Relaxed point defects in Ga2CoFe5 (P4/mmm)

Each is one defect in a periodic cell, named by the atoms that it adds and removes. Nearby atoms may have rearranged, and its site needn't be the most stable one. Unless it was free, the lattice is the bulk crystal's, which may come from another functional.

One interstitial H atom (Co5Fe25Ga10H, net moment 71.3 μB), relaxed in r2SCAN with the lattice free:
41
Lattice="7.2194 -3.6145 0.0023 3.6086 7.2269 0.0046 0.0047 -7.2245 7.4324" pbc="T T T"
Co 5.45 -1.781 0.008
Ga 0.032 0.026 0.008
Ga 3.649 0.028 0.01
Ga 7.247 0.032 0.011
Co 5.445 1.84 0.009
Co 9.054 1.836 0.01
Ga 3.644 3.65 0.012
Ga 7.253 3.644 0.013
Co 5.452 5.452 0.01
Fe 5.446 -3.593 1.85
Fe 0.034 -1.776 1.847
H 1.839 1.838 1.842
Fe 3.655 -1.78 1.85
Fe 7.206 -1.779 1.855
Fe 1.843 -0.018 1.853
Fe 5.449 0.031 1.851
Fe 9.055 0.08 1.856
Fe 3.691 1.84 1.855
Fe 7.243 1.842 1.853
Fe 5.452 3.654 1.852
Fe 5.444 -5.388 3.735
Ga 0.038 -3.573 3.732
Ga 3.645 -3.581 3.732
Ga 7.251 -3.591 3.735
Fe 1.844 -1.776 3.735
Fe 5.452 -1.779 3.737
Ga 3.653 0.027 3.736
Ga 7.247 0.036 3.737
Fe 5.449 1.844 3.737
Fe 9.061 -1.777 3.756
Fe 5.451 -7.195 5.605
Fe 0.035 -5.387 5.604
Fe 3.646 -5.386 5.609
Fe 7.253 -5.387 5.611
Fe 1.841 -3.577 5.608
Fe 5.452 -3.58 5.61
Fe 9.061 -3.585 5.61
Fe 3.649 -1.775 5.608
Fe 7.261 -1.777 5.608
Fe 5.453 0.031 5.613
Co 1.841 -5.386 7.401
